Relaxed crystal structures

Sr2NiH5 (I4mm), relaxed in r2SCAN:
{"group": "I4mm", "cell": {"a": 5.292, "c": 7.369}, "sites": [["Sr", "4b", 0, 0.5, 0], ["Ni", "2a", 0, 0, 0.2354], ["H", "2a", 0, 0, 0.0135], ["H", "8c", 0.2166, 0.2166, 0.2589]]}

Na2MnNiH6 (P4/mbm), relaxed in r2SCAN:
{"group": "P4/mbm", "cell": {"a": 5.02, "c": 7.168}, "sites": [["Na", "4f", 0, 0.5, 0.2256], ["Ni", "2a", 0, 0, 0], ["Mn", "2b", 0, 0, 0.5], ["H", "4e", 0, 0, 0.2306], ["H", "4g", 0.2502, 0.7502, 0], ["H", "4h", 0.195, 0.695, 0.5]]}

NH4NiF3 (I4/mcm), relaxed in r2SCAN:
{"group": "I4/mcm", "cell": {"a": 5.785, "c": 7.947}, "sites": [["N", "4b", 0, 0.5, 0.25], ["Ni", "4c", 0, 0, 0], ["F", "4a", 0, 0, 0.25], ["F", "8h", 0.2449, 0.7449, 0], ["H", "16l", 0.1016, 0.6016, 0.175]]}

NH4NiCl3 (I4/mcm), relaxed in r2SCAN:
{"group": "I4/mcm", "cell": {"a": 6.865, "c": 9.56}, "sites": [["N", "4b", 0, 0.5, 0.25], ["Ni", "4c", 0, 0, 0], ["Cl", "4a", 0, 0, 0.25], ["Cl", "8h", 0.2405, 0.7405, 0], ["H", "16l", 0.0859, 0.5859, 0.1876]]}

NH4NiBr3 (I4/mcm), relaxed in r2SCAN:
{"group": "I4/mcm", "cell": {"a": 7.251, "c": 10.244}, "sites": [["N", "4b", 0, 0.5, 0.25], ["Ni", "4c", 0, 0, 0], ["Br", "4a", 0, 0, 0.25], ["Br", "8h", 0.2255, 0.7255, 0], ["H", "16l", 0.0813, 0.5813, 0.1914]]}
